Relaxed structures from a DFT study of SiH3(NMe2) adsorbed on bare cubic TaN(100), distorted

They can include metastable forms and reference structures, such as a clean host or a free molecule. Learned potentials proposed many of the starting structures, and made any amorphous part.

A slab (C2H9N49SiTa48), relaxed in r2SCAN+rVV10 with the first 32 atoms held:
109
Lattice="12.4087 0 0 0 12.4087 0 0 0 26" pbc="T T F"
N 0 0 5
N 3.102 0 5
N 6.204 0 5
N 9.306 0 5
Ta 1.551 1.551 5
Ta 4.653 1.551 5
Ta 7.755 1.551 5
Ta 10.858 1.551 5
N 0 3.102 5
N 3.102 3.102 5
N 6.204 3.102 5
N 9.306 3.102 5
Ta 1.551 4.653 5
Ta 4.653 4.653 5
Ta 7.755 4.653 5
Ta 10.858 4.653 5
N 0 6.204 5
N 3.102 6.204 5
N 6.204 6.204 5
N 9.306 6.204 5
Ta 1.551 7.755 5
Ta 4.653 7.755 5
Ta 7.755 7.755 5
Ta 10.858 7.755 5
N 0 9.306 5
N 3.102 9.306 5
N 6.204 9.306 5
N 9.306 9.306 5
Ta 1.551 10.858 5
Ta 4.653 10.858 5
Ta 7.755 10.858 5
Ta 10.858 10.858 5
N 4.613 1.355 7.125
N 10.81 1.373 7.143
N 1.593 1.733 7.106
N 7.812 1.722 7.097
Ta 3.294 3.108 7.135
Ta 9.49 3.139 7.149
N 1.604 4.482 7.104
N 7.777 4.494 7.094
N 4.66 4.84 7.126
N 10.841 4.856 7.144
Ta 9.135 6.222 7.122
N 4.66 7.565 7.123
N 10.856 7.577 7.141
N 1.585 7.919 7.102
N 7.758 7.937 7.073
Ta 3.284 9.287 7.135
Ta 9.47 9.286 7.144
N 1.604 10.69 7.096
N 7.788 10.683 7.102
N 4.6 11.052 7.134
Ta 0.114 0.005 7.191
Ta 2.899 0.008 7.16
Ta 6.322 0.002 7.186
Ta 6.128 3.091 7.202
Ta 12.329 3.103 7.194
Ta 0.143 6.194 7.203
Ta 2.938 6.205 7.159
Ta 6.377 6.207 7.245
Ta 6.109 9.318 7.207
Ta 12.33 9.324 7.206
N 10.814 11.039 7.156
Ta 9.107 12.402 7.162
Ta 1.443 1.618 9.22
Ta 4.755 1.63 9.239
Ta 7.613 1.616 9.217
Ta 10.994 1.655 9.238
Ta 4.763 4.521 9.234
Ta 1.439 4.581 9.215
Ta 1.476 7.867 9.214
Ta 4.778 7.87 9.235
Ta 11.069 7.947 9.248
Ta 1.452 10.806 9.215
Ta 4.777 10.762 9.246
Ta 7.644 10.767 9.218
N 3.081 0.004 9.318
N 9.278 0.004 9.296
Ta 7.57 4.496 9.303
Ta 11.016 4.534 9.279
N 3.083 6.207 9.306
Ta 7.632 7.856 9.274
Ta 11.003 10.787 9.25
N 3.11 3.091 9.415
N 9.318 3.075 9.37
N 9.333 6.221 9.37
N 3.13 9.329 9.431
N 9.351 9.334 9.41
N 0.001 6.239 9.506
N 6.137 6.195 9.491
N 12.384 0.014 9.57
N 6.171 12.396 9.551
N 0.057 3.074 9.924
N 6.184 9.333 9.938
N 6.141 3.032 9.988
N 0.059 9.353 9.955
H 10.436 4.974 11.141
Si 9.254 6.146 11.107
H 8.096 7.349 11.137
N 8.026 4.922 11.626
H 9.381 3.297 11.842
H 6.451 6.317 11.933
H 10.108 6.992 11.998
C 8.519 3.724 12.345
H 7.716 2.983 12.373
H 6.082 4.639 12.375
C 6.852 5.415 12.383
H 8.791 3.983 13.373
H 7.131 5.618 13.422

A slab (C2H9N49SiTa48), relaxed in r2SCAN+rVV10 with the first 32 atoms held:
109
Lattice="12.4087 0 0 0 12.4087 0 0 0 26" pbc="T T F"
N 0 0 5
N 3.102 0 5
N 6.204 0 5
N 9.306 0 5
Ta 1.551 1.551 5
Ta 4.653 1.551 5
Ta 7.755 1.551 5
Ta 10.858 1.551 5
N 0 3.102 5
N 3.102 3.102 5
N 6.204 3.102 5
N 9.306 3.102 5
Ta 1.551 4.653 5
Ta 4.653 4.653 5
Ta 7.755 4.653 5
Ta 10.858 4.653 5
N 0 6.204 5
N 3.102 6.204 5
N 6.204 6.204 5
N 9.306 6.204 5
Ta 1.551 7.755 5
Ta 4.653 7.755 5
Ta 7.755 7.755 5
Ta 10.858 7.755 5
N 0 9.306 5
N 3.102 9.306 5
N 6.204 9.306 5
N 9.306 9.306 5
Ta 1.551 10.858 5
Ta 4.653 10.858 5
Ta 7.755 10.858 5
Ta 10.858 10.858 5
N 4.608 1.359 7.105
N 10.844 1.375 7.147
N 1.629 1.726 7.113
N 7.787 1.727 7.137
Ta 9.481 3.099 7.113
N 1.636 4.488 7.104
N 7.786 4.464 7.127
N 4.604 4.843 7.097
N 10.85 4.824 7.144
Ta 9.15 6.2 7.111
N 4.65 7.573 7.1
N 10.844 7.577 7.13
N 7.752 7.925 7.13
N 1.528 7.959 7.086
Ta 3.289 9.289 7.124
Ta 9.438 9.308 7.122
N 1.562 10.651 7.106
N 7.749 10.681 7.137
N 4.618 11.027 7.096
N 10.84 11.038 7.125
Ta 9.148 12.399 7.113
Ta 0.132 0.012 7.21
Ta 6.291 0.003 7.219
Ta 3.339 3.101 7.153
Ta 6.076 3.099 7.185
Ta 12.347 3.104 7.21
Ta 0.144 6.195 7.209
Ta 6.297 6.189 7.219
Ta 2.909 6.259 7.181
Ta 6.024 9.306 7.228
Ta 2.909 12.375 7.159
Ta 12.277 9.306 7.254
Ta 4.771 1.441 9.228
Ta 7.631 1.432 9.248
Ta 1.422 1.642 9.229
Ta 10.981 1.684 9.245
Ta 1.43 4.572 9.221
Ta 10.991 4.561 9.243
Ta 4.795 4.724 9.221
Ta 7.664 4.736 9.238
Ta 7.654 7.611 9.234
Ta 1.447 7.705 9.247
Ta 10.958 7.858 9.216
Ta 10.904 10.785 9.212
Ta 1.382 11.005 9.207
Ta 7.622 10.979 9.241
N 3.138 3.101 9.335
N 9.32 3.11 9.347
Ta 4.852 7.598 9.303
Ta 4.798 10.966 9.279
N 3.053 0.039 9.401
N 9.291 0.008 9.361
N 3.097 6.159 9.363
N 9.314 6.188 9.353
N 3.1 9.331 9.385
N 9.298 9.299 9.356
N 6.243 3.085 9.536
N 6.267 9.294 9.482
N 12.319 0.046 9.616
N 12.355 6.191 9.584
N 0.059 9.356 9.631
N 6.23 0.03 9.982
N 0.019 3.12 9.953
N 6.269 6.126 9.98
H 1.988 8.044 11.12
Si 3.175 9.245 11.124
H 4.313 10.445 11.165
N 4.394 8.009 11.631
H 3.044 6.381 11.83
H 5.974 9.398 11.937
H 2.292 10.048 12.025
C 3.898 6.81 12.345
H 4.703 6.072 12.379
H 6.335 7.721 12.387
C 5.568 8.5 12.39
H 3.615 7.066 13.371
H 5.287 8.709 13.427

A slab (C2H9N49SiTa48), relaxed in r2SCAN+rVV10 with the first 32 atoms held:
109
Lattice="12.4087 0 0 0 12.4087 0 0 0 26" pbc="T T F"
N 0 0 5
N 3.102 0 5
N 6.204 0 5
N 9.306 0 5
Ta 1.551 1.551 5
Ta 4.653 1.551 5
Ta 7.755 1.551 5
Ta 10.858 1.551 5
N 0 3.102 5
N 3.102 3.102 5
N 6.204 3.102 5
N 9.306 3.102 5
Ta 1.551 4.653 5
Ta 4.653 4.653 5
Ta 7.755 4.653 5
Ta 10.858 4.653 5
N 0 6.204 5
N 3.102 6.204 5
N 6.204 6.204 5
N 9.306 6.204 5
Ta 1.551 7.755 5
Ta 4.653 7.755 5
Ta 7.755 7.755 5
Ta 10.858 7.755 5
N 0 9.306 5
N 3.102 9.306 5
N 6.204 9.306 5
N 9.306 9.306 5
Ta 1.551 10.858 5
Ta 4.653 10.858 5
Ta 7.755 10.858 5
Ta 10.858 10.858 5
N 4.65 11.071 7.039
Ta 9.163 0.008 7.138
N 4.647 1.358 7.12
N 10.86 1.387 7.137
N 1.604 1.732 7.11
N 7.762 1.73 7.132
Ta 3.303 3.109 7.123
Ta 9.459 3.111 7.117
N 1.593 4.478 7.107
N 7.745 4.491 7.137
N 10.869 4.829 7.14
N 4.645 4.857 7.124
Ta 9.158 6.193 7.131
N 4.619 7.568 7.054
N 10.843 7.584 7.142
N 1.617 7.945 7.11
N 7.773 7.917 7.086
Ta 9.463 9.316 7.119
N 1.601 10.68 7.104
N 7.771 10.703 7.1
N 10.856 11.035 7.141
Ta 6.066 3.11 7.24
Ta 12.332 3.105 7.236
Ta 0.155 6.218 7.188
Ta 2.91 6.211 7.16
Ta 3.324 9.323 7.197
Ta 6.037 9.305 7.181
Ta 12.337 9.305 7.213
Ta 0.159 12.407 7.191
Ta 2.915 12.405 7.164
Ta 6.313 6.25 7.301
Ta 6.349 12.386 7.295
Ta 7.679 1.527 9.22
Ta 1.443 1.626 9.225
Ta 4.745 1.604 9.217
Ta 10.977 1.658 9.234
Ta 1.449 4.58 9.224
Ta 4.731 4.598 9.222
Ta 10.983 4.554 9.239
Ta 7.683 4.696 9.23
Ta 1.457 7.839 9.222
Ta 11.018 7.867 9.237
Ta 11.018 10.745 9.235
Ta 1.454 10.778 9.22
N 3.075 0.009 9.342
N 3.094 6.218 9.346
Ta 7.705 7.617 9.292
N 6.344 9.347 9.313
N 9.354 9.306 9.313
Ta 4.686 10.825 9.279
Ta 7.721 11.007 9.318
N 9.353 0.025 9.385
N 3.127 3.1 9.436
N 9.319 3.111 9.398
N 9.343 6.184 9.365
Ta 4.751 7.752 9.39
N 3.098 9.283 9.426
N 12.398 0.008 9.545
N 12.398 6.198 9.548
N 6.124 0.044 9.592
N 6.137 6.126 9.648
N 6.251 3.107 9.68
N 0.026 3.106 9.897
N 0.035 9.308 9.937
H 4.906 10.42 11.133
H 7.386 7.961 11.174
Si 6.022 9.061 11.31
N 7.378 10.494 11.518
H 9.053 9.187 11.695
H 5.958 12.018 11.963
C 8.577 9.999 12.234
H 9.296 10.818 12.35
C 6.861 11.584 12.378
H 7.621 12.367 12.47
H 5.878 8.928 12.815
H 8.296 9.645 13.232
H 6.643 11.198 13.38

A slab (C2H9N49SiTa48), relaxed in r2SCAN+rVV10 with the first 32 atoms held:
109
Lattice="12.4087 0 0 0 12.4087 0 0 0 26" pbc="T T F"
N 0 0 5
N 3.102 0 5
N 6.204 0 5
N 9.306 0 5
Ta 1.551 1.551 5
Ta 4.653 1.551 5
Ta 7.755 1.551 5
Ta 10.858 1.551 5
N 0 3.102 5
N 3.102 3.102 5
N 6.204 3.102 5
N 9.306 3.102 5
Ta 1.551 4.653 5
Ta 4.653 4.653 5
Ta 7.755 4.653 5
Ta 10.858 4.653 5
N 0 6.204 5
N 3.102 6.204 5
N 6.204 6.204 5
N 9.306 6.204 5
Ta 1.551 7.755 5
Ta 4.653 7.755 5
Ta 7.755 7.755 5
Ta 10.858 7.755 5
N 0 9.306 5
N 3.102 9.306 5
N 6.204 9.306 5
N 9.306 9.306 5
Ta 1.551 10.858 5
Ta 4.653 10.858 5
Ta 7.755 10.858 5
Ta 10.858 10.858 5
N 4.622 1.353 7.105
N 10.842 1.391 7.149
N 1.58 1.734 7.097
N 7.777 1.728 7.14
Ta 3.31 3.07 7.147
Ta 9.445 3.129 7.114
N 1.601 4.46 7.105
N 7.744 4.511 7.095
N 4.594 4.818 7.12
N 10.869 4.836 7.134
Ta 9.159 6.199 7.131
N 4.6 7.584 7.115
N 10.865 7.583 7.135
N 7.752 7.901 7.133
N 1.608 7.95 7.104
Ta 3.315 9.337 7.142
Ta 9.45 9.296 7.114
N 1.589 10.683 7.096
N 7.773 10.678 7.137
N 10.848 11.025 7.147
N 4.621 11.058 7.103
Ta 9.168 12.406 7.113
Ta 0.145 0.003 7.209
Ta 2.899 0.006 7.165
Ta 6.304 0.001 7.226
Ta 6.061 3.116 7.196
Ta 12.318 3.106 7.234
Ta 0.157 6.207 7.199
Ta 2.892 6.203 7.159
Ta 6.061 9.298 7.203
Ta 12.325 9.309 7.228
Ta 6.301 6.192 7.279
Ta 7.625 1.439 9.237
Ta 4.765 1.477 9.217
Ta 1.437 1.61 9.215
Ta 10.98 1.666 9.241
Ta 10.986 4.548 9.232
Ta 1.444 4.593 9.221
Ta 4.777 4.758 9.241
Ta 4.759 7.666 9.218
Ta 1.44 7.827 9.222
Ta 10.995 7.861 9.229
Ta 10.986 10.742 9.241
Ta 1.433 10.791 9.216
Ta 4.76 10.941 9.216
Ta 7.626 10.987 9.23
N 3.147 3.121 9.337
N 9.312 3.107 9.32
N 9.351 6.211 9.312
Ta 7.657 7.651 9.346
N 3.143 9.297 9.344
N 9.313 9.295 9.332
N 3.063 0.002 9.39
N 9.296 0.002 9.353
Ta 7.673 4.749 9.411
N 3.062 6.205 9.388
N 6.221 3.093 9.517
N 6.223 9.326 9.512
N 12.368 0.001 9.56
N 12.384 6.205 9.565
N 6.174 0.001 9.909
N 0.037 3.102 9.884
N 0.033 9.308 9.909
N 6.057 6.179 10.283
H 7.922 4.722 11.202
N 7.812 7.709 11.728
H 9.251 6.163 11.905
Si 6.37 6.646 11.91
H 9.907 7.822 11.962
H 6.688 9.495 11.978
H 8.454 9.701 11.982
C 9.08 7.171 12.272
H 5.288 7.595 12.331
C 7.628 9.061 12.308
H 6.548 5.631 12.972
H 9.051 7.166 13.367
H 7.64 9.014 13.402

A slab (C2H9N49SiTa48), relaxed in rev-vdW-DF2 with the first 32 atoms held:
109
Lattice="12.4534 0 0 0 12.4534 0 0 0 26.0936" pbc="T T F"
N 0 0 5.018
N 3.113 0 5.018
N 6.226 0 5.018
N 9.339 0 5.018
Ta 1.557 1.557 5.018
Ta 4.67 1.557 5.018
Ta 7.783 1.557 5.018
Ta 10.897 1.557 5.018
N 0 3.113 5.018
N 3.113 3.113 5.018
N 6.226 3.113 5.018
N 9.339 3.113 5.018
Ta 1.557 4.67 5.018
Ta 4.67 4.67 5.018
Ta 7.783 4.67 5.018
Ta 10.897 4.67 5.018
N 0 6.226 5.018
N 3.113 6.226 5.018
N 6.226 6.226 5.018
N 9.339 6.226 5.018
Ta 1.557 7.783 5.018
Ta 4.67 7.783 5.018
Ta 7.783 7.783 5.018
Ta 10.897 7.783 5.018
N 0 9.339 5.018
N 3.113 9.339 5.018
N 6.226 9.339 5.018
N 9.339 9.339 5.018
Ta 1.557 10.897 5.018
Ta 4.67 10.897 5.018
Ta 7.783 10.897 5.018
Ta 10.897 10.897 5.018
N 4.665 1.382 7.145
N 10.873 1.392 7.144
N 4.641 4.847 7.139
N 4.675 7.618 7.112
N 10.878 7.615 7.148
N 1.563 7.975 7.148
N 4.685 11.075 7.095
N 10.875 11.065 7.144
Ta 0.101 0.014 7.236
N 1.598 1.728 7.178
N 7.817 1.739 7.164
Ta 3.301 3.112 7.17
Ta 6.116 3.117 7.229
Ta 9.518 3.117 7.173
Ta 12.354 3.116 7.238
N 1.599 4.505 7.169
N 7.813 4.488 7.153
N 10.886 4.843 7.156
Ta 0.11 6.228 7.244
Ta 6.329 6.22 7.242
Ta 9.181 6.226 7.175
Ta 2.958 6.267 7.193
N 7.782 7.96 7.151
Ta 3.282 9.349 7.161
Ta 9.493 9.34 7.173
Ta 12.329 9.34 7.233
N 1.573 10.723 7.164
N 7.78 10.717 7.151
Ta 2.972 12.435 7.182
Ta 9.184 12.446 7.177
Ta 6.346 0.006 7.259
Ta 6.063 9.339 7.266
Ta 1.444 1.51 9.288
Ta 4.741 1.529 9.255
Ta 7.697 1.488 9.287
Ta 10.966 1.558 9.261
Ta 1.459 4.733 9.276
Ta 4.777 4.678 9.255
Ta 7.717 4.727 9.28
Ta 10.976 4.684 9.265
Ta 1.438 7.677 9.305
Ta 4.834 7.66 9.325
Ta 7.717 7.675 9.267
Ta 10.978 7.775 9.255
Ta 4.768 10.956 9.303
Ta 7.71 10.988 9.268
Ta 10.942 10.956 9.254
Ta 1.366 11.075 9.28
N 3.137 3.116 9.379
N 9.353 3.119 9.403
N 3.117 6.194 9.422
N 9.358 9.342 9.387
N 3.088 9.354 9.438
N 3.078 0.022 9.457
N 9.326 0.022 9.493
N 9.345 6.216 9.47
N 6.299 9.332 9.521
N 0.022 3.126 9.639
N 6.259 3.101 9.614
N 0.011 9.375 9.556
N 6.222 0.022 9.776
N 12.378 0.049 9.84
N 12.391 6.205 9.769
N 6.265 6.162 9.853
H 1.982 8.079 11.196
Si 3.174 9.264 11.192
H 4.352 10.487 11.181
N 4.436 8.031 11.659
H 3.076 6.396 11.88
H 6.012 9.443 11.958
H 2.385 10.066 12.184
H 4.755 6.076 12.4
C 3.948 6.826 12.381
H 6.394 7.76 12.415
C 5.611 8.535 12.417
H 3.684 7.082 13.421
H 5.329 8.744 13.463

A slab (C2H9N49SiTa48), relaxed in vdW-DF2 with the first 32 atoms held:
109
Lattice="12.7711 0 0 0 12.7711 0 0 0 26.7592" pbc="T T F"
N 0 0 5.146
N 3.193 0 5.146
N 6.385 0 5.146
N 9.578 0 5.146
Ta 1.596 1.596 5.146
Ta 4.789 1.596 5.146
Ta 7.981 1.596 5.146
Ta 11.175 1.596 5.146
N 0 3.193 5.146
N 3.193 3.193 5.146
N 6.385 3.193 5.146
N 9.578 3.193 5.146
Ta 1.596 4.789 5.146
Ta 4.789 4.789 5.146
Ta 7.981 4.789 5.146
Ta 11.175 4.789 5.146
N 0 6.385 5.146
N 3.193 6.385 5.146
N 6.385 6.385 5.146
N 9.578 6.385 5.146
Ta 1.596 7.981 5.146
Ta 4.789 7.981 5.146
Ta 7.981 7.981 5.146
Ta 11.175 7.981 5.146
N 0 9.578 5.146
N 3.193 9.578 5.146
N 6.385 9.578 5.146
N 9.578 9.578 5.146
Ta 1.596 11.175 5.146
Ta 4.789 11.175 5.146
Ta 7.981 11.175 5.146
Ta 11.175 11.175 5.146
N 4.721 1.406 7.338
N 8.075 1.673 7.346
N 1.685 1.806 7.326
Ta 9.766 3.207 7.309
N 1.673 4.643 7.318
N 4.744 4.952 7.31
Ta 9.428 6.357 7.312
N 4.786 7.759 7.319
N 8 8.15 7.338
N 1.632 8.188 7.348
Ta 3.415 9.557 7.334
Ta 9.63 9.733 7.347
N 1.642 10.975 7.316
N 11.305 11.317 7.331
N 4.755 11.358 7.295
Ta 9.517 12.608 7.338
Ta 0.179 0.027 7.415
N 11.145 1.409 7.376
Ta 3.449 3.181 7.365
Ta 6.255 3.153 7.397
N 8.016 4.561 7.361
N 11.181 4.99 7.386
Ta 0.155 6.415 7.405
Ta 2.971 6.438 7.399
N 11.104 7.902 7.356
Ta 6.163 9.559 7.449
N 7.848 11.03 7.368
Ta 2.966 12.754 7.382
Ta 6.435 0.002 7.497
Ta 12.716 3.21 7.462
Ta 6.481 6.339 7.458
Ta 12.717 9.577 7.528
Ta 7.86 1.411 9.546
Ta 1.474 1.736 9.527
Ta 1.467 4.674 9.526
Ta 4.979 4.852 9.519
Ta 7.895 4.882 9.548
Ta 7.873 7.791 9.525
Ta 11.286 8.135 9.54
Ta 11.175 11.059 9.537
Ta 1.37 11.278 9.525
N 3.154 0.04 9.625
Ta 4.953 1.437 9.554
Ta 11.35 1.776 9.554
N 3.222 3.211 9.571
N 9.647 3.197 9.592
Ta 11.339 4.677 9.554
N 3.212 6.352 9.57
N 9.565 6.355 9.598
Ta 5.019 7.759 9.602
Ta 1.392 8.055 9.593
N 9.548 9.545 9.614
Ta 4.919 11.278 9.585
Ta 7.805 11.281 9.562
N 9.54 12.741 9.625
N 6.439 9.531 9.745
N 3.151 9.637 9.726
N 12.693 0.054 9.829
N 6.457 3.14 9.775
N 12.724 6.398 9.803
N 12.742 9.686 10.12
N 6.416 0.011 10.331
N 0.033 3.221 10.3
N 6.48 6.275 10.326
H 2.054 8.334 11.453
Si 3.294 9.507 11.484
H 4.457 10.706 11.479
N 4.511 8.221 11.975
H 3.124 6.595 12.178
H 6.143 9.579 12.304
H 2.505 10.259 12.494
C 3.962 7.026 12.715
H 4.754 6.279 12.803
H 6.434 7.911 12.829
C 5.694 8.712 12.774
H 3.638 7.317 13.72
H 5.38 8.972 13.791
